Relaxed point defects in GaTi3O12Tl9 (Pm)

Each is one defect in a periodic cell, named by the atoms that it adds and removes. Nearby atoms may have rearranged, and its site needn't be the most stable one. Unless it was free, the lattice is the bulk crystal's, which may come from another functional.

One interstitial Ga atom (Ga4O36Ti9Tl27, charge +1), loosely relaxed in r2SCAN:
76
Lattice="0.0512 0 -9.9313 0 -11.3454 0 -12.8778 0 -0.001" pbc="T T T"
Tl -9.274 -5.652 -9.928
Tl -9.155 -1.971 -9.886
Tl -9.138 -9.467 -9.836
Ga -11.758 -7.605 -9.711
Ga -11.758 -3.763 -9.658
Ga -11.795 -0.115 -9.689
O -12.189 -5.707 -9.468
O -12.305 -9.555 -9.435
O -12.334 -1.916 -9.36
O -2.538 -9.552 -8.994
O -2.507 -5.684 -9.013
O -2.569 -1.924 -9.037
Tl -5.027 -9.509 -8.532
Tl -5.019 -5.715 -8.53
Tl -5.056 -1.912 -8.52
O -10.73 -7.898 -8.113
O -10.638 -3.763 -8.103
O -10.81 -11.2 -8.028
Ga -11.735 -9.569 -7.49
Tl -8.222 -7.569 -7.37
Tl -1.955 -7.608 -7.302
Tl -8.244 -3.808 -7.308
Tl -1.998 -3.792 -7.349
Tl -1.972 -0.058 -7.26
Tl -8.364 -0.014 -7.256
O -4.406 -7.627 -6.988
O -4.386 -3.81 -6.987
O -4.411 -0.025 -6.967
Tl -11.673 -5.483 -6.851
Tl -11.601 -1.853 -6.658
O -8.85 -5.761 -5.769
O -8.831 -9.388 -5.726
O -8.87 -1.941 -5.724
O -5.726 -5.718 -5.4
O -5.699 -9.479 -5.317
Ti -5.115 -7.593 -5.313
Ti -5.135 -3.83 -5.323
O -5.711 -1.934 -5.346
Ti -5.142 -0.034 -5.302
Tl -11.095 -8.132 -5.217
Ti -7.554 -9.47 -4.489
Ti -7.576 -5.721 -4.534
Ti -7.563 -1.931 -4.523
O -6.964 -7.59 -4.354
O -7.005 -3.832 -4.423
O -7.024 -0.032 -4.447
O -3.815 -7.565 -4.085
O -3.866 -3.849 -4.069
O -3.867 -0.043 -4.051
Tl -1.272 -3.836 -3.551
Tl -1.294 -7.617 -3.509
Tl -1.269 -0.053 -3.503
Tl -10.851 -5.736 -2.914
O -8.35 -5.698 -2.863
Tl -10.787 -2.021 -2.946
O -8.33 -9.517 -2.825
O -8.291 -1.935 -2.834
Tl -10.856 -9.758 -2.684
Tl -4.364 -9.48 -2.426
Tl -4.298 -5.716 -2.389
Tl -4.324 -1.944 -2.416
O -2.021 -1.994 -2.06
O -2.057 -9.452 -2.033
O -1.97 -5.74 -2.032
Tl -7.202 -7.575 -1.688
Tl -7.131 -3.842 -1.716
Tl -7.127 -0.051 -1.674
O -10.557 -7.686 -1.153
O -10.528 -3.724 -1.095
O -10.479 -0.134 -1.022
O -0.783 -0.054 -0.521
O -0.767 -3.821 -0.392
Ti -1.347 -9.516 -0.336
O -0.784 -7.622 -0.338
Ti -1.276 -5.71 -0.322
Ti -1.337 -1.939 -0.342

One interstitial Ga atom (Ga4O36Ti9Tl27, charge +2, atomic moments summing to 0.7 μB), loosely relaxed in r2SCAN:
76
Lattice="0.0512 0 -9.9313 0 -11.3454 0 -12.8778 0 -0.001" pbc="T T T"
Tl -9.277 -9.453 -9.769
Tl -9.278 -1.886 -9.764
Ga -11.804 -7.572 -9.715
Tl -9.358 -5.68 -9.731
Ga -11.802 -3.785 -9.701
O -12.3 -5.681 -9.591
Ga -11.766 -0.002 -9.584
O -12.299 -9.437 -9.407
O -12.293 -1.914 -9.399
O -2.51 -5.672 -8.991
O -2.49 -9.45 -8.858
O -2.487 -1.908 -8.856
Tl -5.011 -9.458 -8.388
Tl -5.013 -5.674 -8.429
Tl -5.009 -1.891 -8.394
O -10.629 -7.532 -8.185
O -10.652 -3.837 -8.161
O -10.661 -11.338 -8.039
Tl -8.123 -7.567 -7.359
Tl -8.131 -3.793 -7.366
Tl -8.167 -11.335 -7.342
Tl -1.952 -0.004 -7.251
Tl -1.935 -7.51 -7.238
Tl -1.937 -3.839 -7.231
O -4.358 -7.597 -6.86
O -4.363 -3.746 -6.865
Tl -11.433 -9.331 -6.784
Tl -11.411 -1.998 -6.774
O -4.358 -0.002 -6.752
Tl -11.456 -5.678 -6.659
O -8.832 -5.678 -5.878
O -8.808 -1.906 -5.861
O -8.815 -9.434 -5.835
O -5.689 -5.672 -5.283
Ti -5.117 -7.551 -5.208
Ti -5.121 -3.791 -5.211
O -5.632 -9.464 -5.128
O -5.634 -1.88 -5.125
Ti -5.095 0 -5.118
Tl -12.687 -11.339 -4.63
Ti -7.611 -5.674 -4.586
Ti -7.603 -1.897 -4.552
Ti -7.595 -9.446 -4.542
O -7.043 -7.559 -4.468
O -7.05 -3.785 -4.476
O -7.042 0.001 -4.47
O -3.883 -7.525 -3.91
O -3.884 -3.816 -3.917
O -3.834 -0.002 -3.748
Tl -1.323 -3.735 -3.45
Tl -1.323 -7.619 -3.448
O -8.448 -5.675 -2.958
O -8.399 -9.455 -2.895
Tl -10.928 -5.694 -2.872
O -8.422 -1.886 -2.914
Ga -2.107 -0.009 -2.914
Tl -10.848 -9.459 -2.793
Tl -10.881 -1.933 -2.779
Tl -4.387 -5.667 -2.273
Tl -4.554 -9.252 -2.217
Tl -4.558 -2.097 -2.219
O -2.044 -5.676 -2.061
O -2.161 -9.748 -1.942
O -2.163 -1.613 -1.937
Tl -7.421 -7.5 -1.674
Tl -7.439 -3.838 -1.681
Tl -7.353 -0.007 -1.691
O -10.588 -7.63 -1.169
O -10.569 -3.723 -1.145
O -10.578 -0.009 -1.065
O -0.86 -7.615 -0.492
O -0.848 -3.739 -0.489
Ti -1.335 -5.676 -0.361
Ti -1.321 -9.477 -0.221
Ti -1.316 -1.878 -0.218
O -0.803 -0.005 -0.238

One interstitial Ti atom (Ga3O36Ti10Tl27, charge +4), loosely relaxed in r2SCAN:
76
Lattice="0.0512 0 -9.9313 0 -11.3454 0 -12.8778 0 -0.001" pbc="T T T"
O -0.903 -7.672 -9.822
O -0.904 -3.684 -9.822
Ga -11.796 -7.618 -9.734
Ga -11.796 -3.734 -9.73
Ga -11.512 -0.006 -9.697
O -12.241 -5.677 -9.619
O -1.045 -0.005 -9.292
O -2.972 -9.728 -9.198
O -2.972 -1.629 -9.19
Tl -4.952 -5.675 -8.583
O -2.462 -5.68 -8.624
Tl -5.469 -9.251 -8.378
Tl -5.469 -2.106 -8.376
Ti -2.792 -0.003 -8.365
O -10.807 -7.721 -8.134
O -10.819 -3.63 -8.124
O -10.779 0 -7.996
Tl -8.318 -0.009 -7.51
Tl -8.277 -7.453 -7.415
Tl -8.297 -3.889 -7.411
Tl -2.042 -7.654 -7.143
Tl -2.039 -3.704 -7.138
O -4.441 -7.492 -6.974
O -4.438 -3.858 -6.97
O -4.075 0 -7.021
Tl -11.639 -5.675 -6.821
Tl -11.272 -9.355 -6.588
Tl -11.291 -1.983 -6.594
Tl -0.621 -11.319 -6.477
O -8.903 -9.446 -5.923
O -8.91 -1.895 -5.913
O -8.881 -5.674 -5.788
O -5.689 -9.489 -5.503
O -5.69 -1.86 -5.505
Ti -5.12 -7.568 -5.286
Ti -5.121 -3.78 -5.284
Ti -5.095 -0.001 -5.345
O -5.64 -5.674 -5.197
Ti -7.605 -9.472 -4.683
Ti -7.606 -1.877 -4.68
O -7.022 -7.597 -4.559
Ti -7.569 -5.675 -4.586
O -7.023 -3.752 -4.559
O -6.985 -0.002 -4.556
O -3.832 -7.647 -4.041
O -3.836 -3.698 -4.036
O -3.943 -0.001 -4.013
Tl -1.282 -7.523 -3.452
Tl -1.349 -0.01 -3.508
Tl -1.286 -3.831 -3.446
Tl -10.855 -5.692 -3.075
O -8.34 -9.456 -3.023
O -8.337 -1.896 -3.018
Tl -10.884 -9.527 -2.871
O -8.303 -5.677 -2.913
Tl -10.877 -1.872 -2.881
Tl -4.315 -5.676 -2.38
Tl -4.297 -9.465 -2.283
Tl -4.302 -1.88 -2.281
O -1.792 -9.631 -1.919
O -1.799 -1.725 -1.914
Tl -7.149 -7.587 -1.831
O -1.959 -5.68 -1.758
Tl -7.144 -3.768 -1.83
Tl -7.313 0.001 -1.805
O -10.618 -7.541 -1.208
O -10.616 -3.821 -1.203
O -10.204 -0.008 -1.071
Ti -1.302 -9.504 -0.216
Tl -9.34 -5.678 -0.168
Ti -1.306 -1.851 -0.211
O -12.26 -9.625 -0.111
Ti -1.326 -5.677 -0.056
O -12.263 -1.731 -0.109
Tl -9.184 -9.3 -0.036
Tl -9.181 -2.051 -0.046

One interstitial Ti atom (Ga3O36Ti10Tl27, charge +3, atomic moments summing to 0.7 μB), relaxed in r2SCAN:
76
Lattice="0.0512 0 -9.9313 0 -11.3454 0 -12.8778 0 -0.001" pbc="T T T"
Tl -9.132 -9.262 -9.926
O -0.873 -7.641 -9.876
O -0.872 -3.721 -9.861
Ga -11.792 -7.63 -9.791
Ga -11.794 -3.726 -9.782
O -12.21 -5.681 -9.68
Ga -11.564 -0.006 -9.617
O -1.179 -0.008 -9.509
O -2.873 -9.561 -9.042
O -2.867 -1.804 -9.026
O -2.481 -5.684 -8.709
Tl -4.939 -5.675 -8.59
Tl -5.424 -9.266 -8.386
Tl -5.433 -2.094 -8.382
Ti -2.87 -0.01 -8.409
O -10.713 -7.67 -8.247
O -10.744 -3.674 -8.217
O -11.055 -11.339 -7.825
Tl -8.535 -0.011 -7.477
Tl -8.193 -7.434 -7.424
Tl -8.24 -3.897 -7.408
Tl -2.022 -7.649 -7.188
Tl -2.021 -3.711 -7.175
O -4.429 -7.492 -6.969
O -4.432 -3.861 -6.967
O -4.14 -0.003 -7.025
Tl -11.634 -5.668 -6.94
Tl -0.481 -11.248 -6.667
Tl -11.252 -9.064 -6.403
Tl -11.319 -2.204 -6.443
O -8.837 -9.415 -5.918
O -8.876 -1.923 -5.888
O -8.852 -5.683 -5.791
O -5.668 -9.481 -5.476
O -5.683 -1.872 -5.49
Ti -5.1 -7.566 -5.28
Ti -5.11 -3.782 -5.282
Ti -5.097 -0.006 -5.346
O -5.629 -5.675 -5.202
Ti -7.568 -9.469 -4.659
Ti -7.583 -1.882 -4.654
Ti -7.553 -5.678 -4.575
O -6.979 -0.004 -4.552
O -6.992 -7.593 -4.525
O -7.006 -3.761 -4.532
O -3.818 -7.64 -4.03
O -3.833 -3.701 -4.026
O -3.946 -0.009 -4.012
Tl -1.273 -7.543 -3.476
Tl -1.282 -3.819 -3.476
Tl -1.354 -0.025 -3.538
Tl -10.851 -5.697 -3.111
O -8.33 -9.463 -3.007
O -8.328 -1.891 -2.994
O -8.308 -5.681 -2.916
Tl -10.883 -9.576 -2.825
Tl -10.885 -1.831 -2.841
Tl -4.299 -5.676 -2.374
Tl -4.316 -9.468 -2.302
Tl -4.323 -1.883 -2.293
O -1.876 -9.562 -1.934
O -1.883 -1.812 -1.921
Tl -7.324 -11.344 -1.756
Tl -7.162 -7.583 -1.81
O -1.947 -5.676 -1.821
Tl -7.155 -3.782 -1.809
O -10.634 -7.569 -1.29
O -10.633 -3.799 -1.277
O -10.184 -0.006 -0.907
Ti -1.351 -9.48 -0.23
Tl -9.386 -5.68 -0.16
Ti -1.35 -1.883 -0.219
O -12.294 -9.623 -0.072
Ti -1.312 -5.679 -0.112
O -12.292 -1.735 -0.071
Tl -9.182 -2.091 -0.016

One interstitial Tl atom (Ga3O36Ti9Tl28, charge +3), loosely relaxed in r2SCAN:
76
Lattice="0.0512 0 -9.9313 0 -11.3454 0 -12.8778 0 -0.001" pbc="T T T"
Tl -9.31 -5.676 -9.93
Ga -11.708 -0.005 -9.69
Ga -11.767 -7.602 -9.637
Ga -11.765 -3.743 -9.625
O -12.172 -5.671 -9.502
O -12.267 -9.517 -9.346
O -12.274 -1.834 -9.328
O -2.46 -9.587 -8.919
O -2.45 -5.67 -8.932
O -2.47 -1.765 -8.928
Tl -4.998 -9.449 -8.508
Tl -4.954 -5.673 -8.531
Tl -5.006 -1.897 -8.508
O -10.514 -0.001 -8.143
O -10.692 -7.651 -8.029
O -10.705 -3.697 -8.002
Tl -8.036 -11.336 -7.427
Tl -8.121 -7.537 -7.434
Tl -8.121 -3.812 -7.438
Tl -1.925 -7.563 -7.255
Tl -1.929 -3.782 -7.254
Tl -2.042 -0.009 -7.284
O -4.347 -7.583 -6.953
O -4.352 -3.756 -6.954
Tl -11.264 -9.428 -6.913
Tl -11.224 -1.895 -6.914
O -4.357 -0.001 -6.901
Tl -11.455 -5.674 -6.592
O -8.856 -9.436 -5.93
O -8.847 -5.673 -5.914
O -8.856 -1.902 -5.941
O -5.702 -5.67 -5.37
Ti -5.115 -11.343 -5.253
O -5.682 -9.457 -5.293
Ti -5.113 -7.551 -5.306
Ti -5.115 -3.788 -5.306
O -5.684 -1.883 -5.29
Tl -12.547 -0.012 -5.256
Ti -7.612 -9.44 -4.638
Ti -7.605 -5.672 -4.64
Ti -7.615 -1.9 -4.641
O -7.062 -11.343 -4.544
O -7.046 -7.559 -4.537
O -7.05 -3.783 -4.54
O -3.861 -7.532 -4.027
O -3.861 -3.804 -4.027
O -3.865 -11.341 -3.932
Tl -1.298 -7.56 -3.496
Tl -1.294 -3.796 -3.496
Tl -1.613 -0.002 -3.162
O -8.382 -9.442 -2.979
O -8.414 -5.674 -2.987
O -8.387 -1.901 -2.985
Tl -10.848 -9.468 -2.853
Tl -10.892 -5.705 -2.907
Tl -10.861 -1.95 -2.847
Tl -4.429 -9.344 -2.351
Tl -4.309 -5.667 -2.346
Tl -4.427 -1.996 -2.349
O -2.058 -9.51 -1.993
O -1.958 -5.678 -1.978
O -2.054 -1.846 -1.999
Tl -7.269 -7.525 -1.796
Tl -7.272 -3.821 -1.8
Tl -7.215 0 -1.846
O -10.558 -7.656 -1.093
O -10.539 -3.688 -1.064
O -10.492 -0.014 -1.131
O -0.704 -0.004 -0.552
Ti -1.272 -9.487 -0.259
O -0.79 -7.609 -0.319
Ti -1.253 -5.672 -0.278
O -0.787 -3.738 -0.328
Ti -1.274 -1.862 -0.26
Tl -9.194 -9.474 -0.003
Tl -9.18 -1.863 -0.006

One interstitial Tl atom (Ga3O36Ti9Tl28, charge +1), loosely relaxed in r2SCAN:
76
Lattice="0.0512 0 -9.9313 0 -11.3454 0 -12.8778 0 -0.001" pbc="T T T"
Tl -9.259 -9.454 -9.804
Tl -9.258 -5.683 -9.816
Tl -9.27 -1.891 -9.811
Ga -11.732 -7.564 -9.652
Ga -11.735 0 -9.65
Ga -11.746 -3.79 -9.568
O -12.268 -9.453 -9.483
O -12.266 -5.701 -9.42
O -12.256 -1.872 -9.435
O -2.498 -9.447 -9.055
O -2.561 -5.697 -9.053
O -2.552 -1.884 -9.041
Tl -5.046 -5.707 -8.455
Tl -5.048 -9.457 -8.386
Tl -5.038 -1.859 -8.446
O -10.638 -11.319 -8.087
O -10.625 -7.59 -8.093
O -10.671 -3.782 -8.008
Tl -1.851 -7.471 -7.486
Tl -1.839 -0.088 -7.5
Tl -1.956 -3.792 -7.353
Tl -8.26 -11.344 -7.314
Tl -8.252 -7.565 -7.313
Tl -8.259 -3.785 -7.329
O -4.38 -3.784 -6.952
O -4.268 -11.303 -6.854
O -4.281 -7.599 -6.864
Tl -11.523 -9.444 -6.69
Tl -11.523 -5.694 -6.654
Tl -11.527 -1.867 -6.655
O -8.863 -5.66 -5.75
O -8.872 -1.903 -5.756
O -8.921 -9.448 -5.744
O -5.795 -9.454 -5.426
O -5.719 -1.882 -5.359
Ti -5.199 -7.562 -5.285
O -5.708 -5.679 -5.344
Ti -5.131 -3.778 -5.292
Ti -5.203 -0.001 -5.283
Tl -2.504 -9.475 -4.98
Ti -7.624 -9.453 -4.543
Ti -7.585 -5.663 -4.528
Ti -7.592 -1.902 -4.535
O -7.057 -7.562 -4.419
O -6.999 -3.781 -4.427
O -7.067 -0.001 -4.428
O -3.995 -7.697 -3.96
O -3.873 -3.769 -4.03
O -4.015 -11.211 -3.946
Tl -1.294 -3.78 -3.651
Tl -0.825 -7.413 -3.171
Tl -0.806 -0.158 -3.157
Tl -10.771 -9.466 -2.874
Tl -10.789 -5.618 -2.864
Tl -10.789 -1.99 -2.857
O -8.33 -1.923 -2.852
O -8.328 -9.453 -2.845
O -8.326 -5.643 -2.847
Tl -4.272 -5.674 -2.336
Tl -4.269 -1.875 -2.324
O -1.949 -9.464 -2.095
Tl -4.323 -9.445 -2.042
O -1.935 -5.566 -2.044
O -1.93 -2.001 -2.037
Tl -7.249 -7.554 -1.672
Tl -7.199 -3.779 -1.66
Tl -7.254 -0.014 -1.675
O -10.537 -7.551 -1.129
O -10.542 -0.02 -1.129
O -10.551 -3.796 -1.046
O -0.749 -7.554 -0.508
O -0.756 -0.013 -0.487
Ti -1.263 -9.453 -0.365
Ti -1.278 -5.651 -0.315
Ti -1.273 -1.924 -0.31
O -0.783 -3.788 -0.24

One interstitial Tl atom (Ga3O36Ti9Tl28, charge +2, atomic moments summing to 0.8 μB), relaxed in r2SCAN:
76
Lattice="0.0512 0 -9.9313 0 -11.3454 0 -12.8778 0 -0.001" pbc="T T T"
Tl -9.171 -9.472 -9.899
Tl -9.318 -5.683 -9.892
Tl -9.156 -1.857 -9.921
Ga -11.756 -7.583 -9.76
Ga -11.758 -3.765 -9.731
Ga -11.72 -0.005 -9.739
O -12.174 -5.676 -9.634
O -12.222 -9.483 -9.474
O -12.23 -1.866 -9.438
O -2.45 -5.669 -8.897
O -2.424 -9.541 -8.799
O -2.436 -1.816 -8.804
Tl -4.939 -9.467 -8.476
Tl -4.94 -5.672 -8.513
Tl -4.947 -1.879 -8.476
O -10.55 -11.343 -8.188
O -10.582 -7.572 -8.227
O -10.629 -3.782 -8.163
Tl -8.056 -7.546 -7.451
Tl -8.07 -3.809 -7.458
Tl -8.075 -11.334 -7.419
Tl -1.899 -7.539 -7.209
Tl -1.902 -3.806 -7.203
Tl -1.941 -0.009 -7.151
Tl -11.363 -9.329 -6.985
Tl -11.297 -1.957 -6.998
O -4.322 -7.577 -6.943
O -4.328 -3.763 -6.943
O -4.306 -0.002 -6.87
Tl -11.421 -5.689 -6.694
O -8.821 -9.425 -5.928
O -8.815 -5.678 -5.949
O -8.821 -1.913 -5.948
O -5.693 -5.671 -5.381
O -5.693 -9.455 -5.335
Ti -5.11 -7.555 -5.305
Ti -5.115 -3.786 -5.305
O -5.695 -1.887 -5.328
Ti -5.135 -11.344 -5.248
Tl -12.199 0 -4.988
Ti -7.596 -5.673 -4.652
Ti -7.595 -9.437 -4.636
Ti -7.602 -1.904 -4.641
O -7.064 -11.344 -4.528
O -7.028 -7.555 -4.515
O -7.037 -3.788 -4.527
O -3.876 -7.543 -4.012
O -3.88 -3.795 -4.012
O -3.968 -11.341 -3.875
Tl -1.329 -7.601 -3.431
Tl -1.331 -3.753 -3.433
Tl -1.632 -0.009 -3.136
O -8.379 -9.435 -2.971
Tl -10.898 -5.686 -2.963
O -8.424 -5.672 -3.015
O -8.392 -1.909 -2.983
Tl -10.807 -9.434 -2.855
Tl -10.841 -1.986 -2.855
Tl -4.505 -9.339 -2.317
Tl -4.356 -5.669 -2.349
Tl -4.51 -2.003 -2.316
O -2.015 -5.675 -1.971
O -2.18 -9.459 -1.872
O -2.182 -1.903 -1.869
Tl -7.314 -7.511 -1.782
Tl -7.319 -3.834 -1.786
Tl -7.26 0 -1.817
O -10.554 -7.639 -1.228
O -10.529 -3.706 -1.171
O -10.51 -0.016 -1.191
O -0.764 -0.007 -0.469
O -0.817 -7.594 -0.313
Ti -1.285 -5.674 -0.281
O -0.809 -3.754 -0.314
Ti -1.312 -9.474 -0.218
Ti -1.316 -1.88 -0.214

O in place of one Ga atom (Ga2O37Ti9Tl27, charge +1), loosely relaxed in r2SCAN:
75
Lattice="0.0512 0 -9.9313 0 -11.3454 0 -12.8778 0 -0.001" pbc="T T T"
Tl -9.185 -5.673 -9.851
Tl -9.315 -9.142 -9.755
Ga -11.877 -7.443 -9.715
Ga -11.878 -3.881 -9.675
Tl -9.259 -2.223 -9.737
O -11.227 -0.041 -9.674
O -12.433 -5.667 -9.275
O -12.481 -9.167 -9.239
O -12.564 -2.208 -9.135
O -2.561 -9.195 -8.953
O -2.542 -5.673 -8.977
O -2.63 -2.143 -9
Tl -4.96 -9.413 -8.512
Tl -4.986 -5.668 -8.513
Tl -5.006 -1.929 -8.499
O -10.478 -0.032 -8.506
O -10.533 -7.499 -8.217
O -10.533 -3.837 -8.191
Tl -1.906 -0.001 -7.413
Tl -7.97 -11.335 -7.304
Tl -1.954 -7.486 -7.271
Tl -1.942 -3.806 -7.288
Tl -8.16 -7.518 -7.212
Tl -8.146 -3.848 -7.208
O -4.369 0 -6.976
Tl -11.66 -9.369 -6.926
O -4.356 -7.535 -6.938
O -4.356 -3.806 -6.925
Tl -11.633 -1.978 -6.866
Tl -11.468 -5.68 -6.782
O -8.752 -9.467 -5.77
O -8.731 -1.869 -5.8
O -8.794 -5.684 -5.657
O -5.687 -9.462 -5.362
Ti -5.07 -11.342 -5.3
Ti -5.104 -7.578 -5.274
O -5.673 -5.672 -5.279
Ti -5.103 -3.765 -5.269
O -5.678 -1.88 -5.348
Ti -7.523 -9.471 -4.5
Ti -7.526 -1.872 -4.507
O -6.947 -11.344 -4.367
Ti -7.502 -5.675 -4.437
O -6.968 -3.766 -4.359
O -6.964 -7.578 -4.349
O -3.795 -11.332 -4.059
O -3.873 -7.601 -4
O -3.864 -3.743 -3.99
Tl -1.245 -11.342 -3.531
Tl -1.231 -7.565 -3.345
Tl -1.255 -3.793 -3.341
Tl -10.786 -9.299 -3.009
Tl -10.818 -2.05 -2.964
Tl -10.765 -5.659 -2.947
O -8.367 -1.892 -2.862
O -8.354 -9.46 -2.846
O -8.249 -5.665 -2.76
Tl -4.469 -5.671 -2.463
Tl -4.241 -9.488 -2.338
Tl -4.236 -1.838 -2.339
O -2.287 -5.652 -2.082
O -1.95 -9.527 -2.019
O -1.939 -1.845 -2.042
Tl -7.113 -7.618 -1.662
Tl -7.111 -3.723 -1.679
Tl -7.292 -0.009 -1.597
O -10.608 -7.507 -1.139
O -10.612 -3.809 -1.106
O -10.446 -0.033 -0.833
O -0.786 -7.442 -0.743
O -0.78 -3.884 -0.733
Ti -1.421 -5.665 -0.41
Ti -1.307 -9.488 -0.234
Ti -1.334 -1.872 -0.226
O -1.174 -0.008 -0.102

O in place of one Ga atom (Ga2O37Ti9Tl27, charge -1), loosely relaxed in r2SCAN:
75
Lattice="0.0512 0 -9.9313 0 -11.3454 0 -12.8778 0 -0.001" pbc="T T T"
Tl -10.595 -9.903 -9.857
Tl -9.265 -5.643 -9.589
Ga -11.919 -3.959 -9.525
O -12.276 -2.076 -9.372
Ga -11.942 -7.41 -9.257
O -12.563 -9.214 -8.955
O -2.647 -9.244 -8.971
O -12.596 -5.659 -8.99
O -2.697 -5.689 -8.977
O -2.436 -2.002 -8.877
Tl -5.052 -9.46 -8.505
Tl -5.113 -5.66 -8.487
Tl -4.914 -1.856 -8.515
O -10.234 -11.036 -8.113
O -10.659 -3.831 -8.014
O -10.837 -7.442 -7.674
Tl -8.038 -11.288 -7.325
Tl -1.848 -11.289 -7.344
Tl -8.448 -7.722 -7.333
Tl -1.936 -3.848 -7.272
Tl -8.272 -3.609 -7.313
Tl -1.998 -7.507 -7.242
O -4.263 -11.316 -6.965
O -4.404 -7.554 -7.013
O -4.34 -3.775 -6.996
Tl -11.618 -1.708 -7.035
Tl -11.682 -9.502 -6.604
Tl -11.503 -5.501 -6.38
O -8.679 -5.648 -5.846
O -8.756 -9.559 -5.569
O -8.743 -1.788 -5.61
O -5.598 -9.467 -5.366
O -5.565 -1.852 -5.361
Ti -4.978 -11.325 -5.286
Ti -5.06 -7.565 -5.311
O -5.559 -5.663 -5.324
Ti -5.026 -3.761 -5.306
Ti -7.449 -5.662 -4.566
Ti -7.391 -9.462 -4.45
O -6.906 -7.551 -4.479
O -6.89 -3.77 -4.515
Ti -7.364 -1.855 -4.484
O -6.807 -11.334 -4.237
O -3.701 -11.313 -4.054
O -3.777 -7.59 -4.074
O -3.77 -3.741 -4.045
Tl -10.476 -2.342 -3.618
Tl -10.552 -9.27 -3.443
Tl -0.969 -11.293 -3.329
Tl -1.163 -7.554 -3.335
Tl -1.128 -3.803 -3.245
O -8.24 -5.647 -2.9
O -8.144 -9.313 -2.782
Tl -10.764 -5.817 -2.778
O -8.088 -2.048 -2.822
Tl -4.419 -5.67 -2.486
O -10.14 -0.189 -2.53
Tl -4.254 -9.467 -2.375
Tl -4.188 -1.822 -2.366
O -1.946 -9.465 -1.977
O -2.197 -5.723 -2.014
O -1.86 -1.798 -1.973
O -11.271 -11.221 -1.623
Tl -7.535 -11.333 -1.531
Tl -7.278 -7.525 -1.472
Tl -7.192 -3.845 -1.524
O -10.7 -4.193 -0.966
O -10.582 -7.802 -0.578
O -0.746 -7.474 -0.511
O -0.851 -3.884 -0.519
Ti -1.466 -5.689 -0.3
Ti -1.347 -9.431 -0.193
Tl -9.919 -1.86 -0.169
Ti -1.209 -1.791 -0.21
O -1.042 -11.279 -0.115

O in place of one Ga atom (Ga2O37Ti9Tl27, charge -3), loosely relaxed in r2SCAN:
75
Lattice="0.0512 0 -9.9313 0 -11.3454 0 -12.8778 0 -0.001" pbc="T T T"
Tl -10.044 -9.696 -9.871
Tl -10.088 -1.529 -9.791
Tl -9.236 -5.644 -9.735
Ga -11.895 -7.352 -9.455
Ga -11.879 -3.979 -9.503
O -12.378 -9.19 -9.184
O -12.388 -2.158 -9.189
O -12.644 -5.656 -8.99
O -2.73 -5.665 -9.049
O -2.51 -9.241 -8.922
O -2.526 -2.105 -8.943
Tl -4.989 -9.439 -8.55
Tl -5.129 -5.672 -8.506
Tl -4.999 -1.903 -8.548
O -10.649 -3.901 -7.976
O -10.703 -7.438 -7.906
O -10.522 -0.005 -7.73
Tl -8.373 -7.662 -7.357
Tl -8.327 -3.677 -7.356
Tl -1.881 -0.008 -7.355
Tl -8.283 -11.322 -7.256
Tl -1.962 -7.453 -7.278
Tl -1.962 -3.879 -7.286
O -4.315 -11.341 -7.05
O -4.387 -7.546 -7.018
O -4.388 -3.799 -7.021
Tl -11.701 -9.523 -6.746
Tl -11.666 -1.835 -6.707
Tl -11.523 -5.627 -6.471
O -8.677 -5.673 -5.787
O -8.808 -9.462 -5.558
O -8.796 -1.878 -5.597
Ti -5.053 -11.343 -5.365
O -5.622 -9.463 -5.416
O -5.622 -1.879 -5.424
Ti -5.058 -7.574 -5.319
O -5.571 -5.672 -5.324
Ti -5.059 -3.767 -5.323
Ti -7.411 -9.458 -4.479
Ti -7.452 -5.671 -4.513
Ti -7.418 -1.885 -4.497
O -6.873 -7.556 -4.423
O -6.876 -3.787 -4.437
O -6.867 -0.001 -4.351
O -3.776 -11.342 -4.144
O -3.776 -7.623 -4.089
O -3.779 -3.716 -4.091
Tl -10.545 -9.216 -3.373
Tl -1.109 -7.565 -3.299
Tl -1.105 -3.788 -3.297
Tl -10.549 -2.294 -3.27
Tl -0.582 -11.341 -3.178
O -8.098 -9.351 -2.788
Tl -10.842 -5.741 -2.779
O -8.225 -5.668 -2.843
O -8.112 -2.015 -2.81
Tl -4.416 -5.668 -2.51
Tl -4.12 -9.529 -2.411
Tl -4.122 -1.81 -2.417
O -10.2 -0.063 -2.4
O -2.202 -5.681 -2.075
O -1.795 -9.549 -1.976
O -1.798 -1.788 -1.986
O -11.379 -11.285 -1.486
Tl -7.215 -7.542 -1.491
Tl -7.208 -3.797 -1.497
Tl -7.57 -0.025 -1.466
O -10.681 -4.095 -0.957
O -10.669 -7.272 -0.889
O -0.803 -7.443 -0.573
O -0.808 -3.894 -0.6
Ti -1.476 -5.668 -0.35
Ti -1.221 -9.483 -0.177
Ti -1.231 -1.86 -0.189
O -1.072 0 -0.022
